Relaxed structures: Im-3m Li(110) on Cmcm ZrSi2(021)

14 cells of Li(110) on 4 of ZrSi2(021), with [1-12] along [1-12]; the film is strained by +2.9% and −1.1% in the plane and −1.0% along its normal. The learned potential PET-MAD placed the film on the substrate, for up to three pairs of terminations. DFT then relaxed up to 6 Å on each side of the interface, with the rest of the substrate held and the rest of the film rigid, and the same atoms of each slab alone.

The interface (Li70Si64Zr32), relaxed in r2SCAN+rVV10:
166
Lattice="-1.841 8.2624 0 -14.7281 0 0 0 0 38.4" pbc="T T F"
Si -12.884 4.925 7.519
Si -9.202 4.925 7.519
Si -5.52 4.925 7.519
Si -1.838 4.925 7.519
Si -12.885 1.079 7.992
Si -9.203 1.079 7.992
Si -5.52 1.079 7.992
Si -1.838 1.079 7.992
Zr -14.726 6.698 8.594
Zr -11.044 6.698 8.594
Zr -7.362 6.698 8.594
Zr -3.68 6.698 8.594
Zr -14.729 3.138 8.753
Zr -11.047 3.138 8.753
Zr -7.365 3.138 8.753
Zr -3.683 3.138 8.753
Si -14.725 0.389 9.459
Si -11.043 0.389 9.459
Si -7.361 0.389 9.459
Si -3.679 0.389 9.459
Si -12.886 5.122 9.842
Si -9.204 5.122 9.842
Si -5.522 5.122 9.842
Si -1.84 5.122 9.842
Si -12.888 2.916 10.769
Si -9.206 2.916 10.769
Si -5.524 2.916 10.769
Si -1.842 2.916 10.769
Si -14.728 7.768 11.194
Si -11.046 7.768 11.194
Si -7.364 7.768 11.194
Si -3.682 7.768 11.194
Zr -14.728 5.053 11.856
Zr -11.046 5.053 11.856
Zr -7.364 5.053 11.856
Zr -3.682 5.053 11.856
Zr -14.729 1.437 12.121
Zr -11.047 1.437 12.121
Zr -7.365 1.437 12.121
Zr -3.683 1.437 12.121
Si -12.887 6.973 12.792
Si -9.205 6.973 12.792
Si -5.523 6.973 12.792
Si -1.841 6.973 12.792
Si -12.887 3.534 13.134
Si -9.205 3.534 13.134
Si -5.523 3.534 13.134
Si -1.841 3.534 13.134
Si -12.887 1.34 14.092
Si -9.205 1.34 14.092
Si -5.523 1.34 14.092
Si -1.841 1.34 14.092
Si -14.728 6.163 14.434
Si -11.046 6.163 14.434
Si -7.364 6.163 14.434
Si -3.682 6.163 14.434
Zr -14.722 3.415 15.123
Zr -11.045 3.416 15.113
Zr -7.361 3.42 15.108
Zr -3.681 3.421 15.112
Zr -12.89 8.094 15.389
Zr -9.21 8.097 15.39
Zr -5.527 8.106 15.395
Zr -1.847 8.098 15.393
Si -12.888 5.348 16.047
Si -9.202 5.349 16.025
Si -5.523 5.365 16.029
Si -1.841 5.354 16.027
Si -9.209 1.932 16.447
Si -5.518 1.948 16.45
Si -12.877 1.919 16.458
Si -1.84 1.948 16.465
Si -14.722 8.005 17.399
Si -11.057 8.023 17.399
Si -7.374 8.055 17.401
Si -3.692 8.053 17.416
Si -14.731 4.475 17.824
Si -11.049 4.474 17.799
Si -7.349 4.501 17.773
Si -3.702 4.506 17.77
Zr -7.384 1.745 18.431
Zr -14.698 1.723 18.468
Zr -11.039 1.719 18.471
Zr -3.692 1.75 18.487
Zr -9.199 6.464 18.505
Zr -5.547 6.489 18.531
Zr -1.87 6.464 18.508
Zr -12.879 6.433 18.553
Si -9.16 3.775 19.241
Si -5.494 3.817 19.311
Si -1.915 3.792 19.295
Si -12.889 3.764 19.359
Si -11.02 8.228 19.747
Si -14.704 8.154 19.75
Si -7.404 8.243 19.758
Si -3.68 8.248 19.785
Li -10.78 5.149 20.679
Li -14.992 5.248 20.692
Li -7.35 5.141 20.786
Li -3.816 5.803 20.911
Li -12.771 1.925 21.213
Li -1.238 2.142 21.248
Li -9.391 2.172 21.221
Li -6.124 2.167 21.176
Li -3.673 3.25 21.326
Li -1.775 7.862 21.444
Li -3.77 0.147 21.494
Li -12.794 7.716 21.473
Li -9.234 7.897 21.499
Li -12.891 4.444 21.918
Li -2.063 5.082 23.598
Li -8.224 3.923 23.682
Li -5.22 4.474 23.692
Li -10.832 6.34 23.772
Li -7.588 6.891 23.799
Li -4.444 7.37 23.83
Li -11.666 0.676 23.893
Li -8.638 0.996 23.872
Li -5.617 1.517 23.881
Li -2.671 2.064 23.926
Li -14.34 2.879 23.871
Li -11.154 3.413 23.88
Li -13.902 6.023 23.957
Li -16.373 8.256 24.072
Li -4.262 0.43 26.245
Li -1.237 1.021 26.245
Li -12.941 1.611 26.245
Li -9.916 2.201 26.245
Li -6.892 2.791 26.245
Li -3.867 3.381 26.245
Li -15.571 3.971 26.245
Li -12.546 4.562 26.245
Li -9.522 5.152 26.245
Li -6.497 5.742 26.245
Li -3.473 6.332 26.245
Li -15.176 6.922 26.245
Li -12.152 7.512 26.245
Li -9.127 8.103 26.245
Li -11.628 0.43 28.642
Li -8.603 1.02 28.642
Li -5.579 1.61 28.642
Li -2.554 2.2 28.642
Li -14.258 2.791 28.642
Li -11.233 3.381 28.642
Li -8.209 3.971 28.642
Li -5.184 4.561 28.642
Li -2.16 5.151 28.642
Li -13.863 5.742 28.642
Li -10.839 6.332 28.642
Li -7.814 6.922 28.642
Li -4.79 7.512 28.642
Li -16.493 8.102 28.642
Li -4.263 0.437 30.987
Li -1.239 1.027 30.987
Li -12.942 1.617 30.987
Li -9.918 2.207 30.987
Li -6.893 2.797 30.987
Li -3.869 3.388 30.987
Li -15.572 3.978 30.987
Li -12.548 4.568 30.987
Li -9.523 5.158 30.987
Li -6.499 5.748 30.987
Li -3.474 6.338 30.987
Li -15.178 6.929 30.987
Li -12.153 7.519 30.987
Li -9.129 8.109 30.987

The strained slab of Im-3m Li(110) alone (Li70), relaxed in r2SCAN+rVV10:
70
Lattice="-1.841 8.2624 0 -14.7281 0 0 0 0 23.04" pbc="T T F"
Li -4.285 0.436 6.781
Li -1.26 1.027 6.781
Li -12.964 1.617 6.781
Li -9.939 2.207 6.781
Li -6.915 2.797 6.781
Li -3.89 3.387 6.781
Li -15.594 3.978 6.781
Li -12.569 4.568 6.781
Li -9.545 5.158 6.781
Li -6.52 5.748 6.781
Li -3.496 6.338 6.781
Li -15.199 6.928 6.781
Li -12.175 7.519 6.781
Li -9.15 8.109 6.781
Li -11.647 0.431 9.124
Li -8.623 1.022 9.124
Li -5.598 1.612 9.124
Li -2.574 2.202 9.124
Li -14.277 2.792 9.124
Li -11.253 3.382 9.124
Li -8.228 3.972 9.124
Li -5.204 4.563 9.124
Li -2.179 5.153 9.124
Li -13.883 5.743 9.124
Li -10.858 6.333 9.124
Li -7.834 6.923 9.124
Li -4.809 7.513 9.124
Li -16.513 8.104 9.124
Li -4.283 0.429 11.517
Li -1.258 1.019 11.517
Li -12.962 1.61 11.517
Li -9.937 2.2 11.517
Li -6.913 2.79 11.517
Li -3.888 3.38 11.517
Li -15.592 3.97 11.517
Li -12.567 4.56 11.517
Li -9.543 5.151 11.517
Li -6.518 5.741 11.517
Li -3.494 6.331 11.517
Li -15.197 6.921 11.517
Li -12.173 7.511 11.517
Li -9.148 8.101 11.517
Li -11.649 0.429 13.915
Li -8.624 1.019 13.915
Li -5.6 1.609 13.915
Li -2.575 2.199 13.915
Li -14.279 2.789 13.915
Li -11.254 3.38 13.915
Li -8.23 3.97 13.915
Li -5.205 4.56 13.915
Li -2.181 5.15 13.915
Li -13.884 5.74 13.915
Li -10.86 6.33 13.915
Li -7.835 6.921 13.915
Li -4.811 7.511 13.915
Li -16.514 8.101 13.915
Li -4.284 0.436 16.259
Li -1.26 1.026 16.259
Li -12.963 1.616 16.259
Li -9.939 2.206 16.259
Li -6.914 2.796 16.259
Li -3.89 3.386 16.259
Li -15.593 3.977 16.259
Li -12.569 4.567 16.259
Li -9.544 5.157 16.259
Li -6.52 5.747 16.259
Li -3.495 6.337 16.259
Li -15.199 6.928 16.259
Li -12.174 7.518 16.259
Li -9.15 8.108 16.259
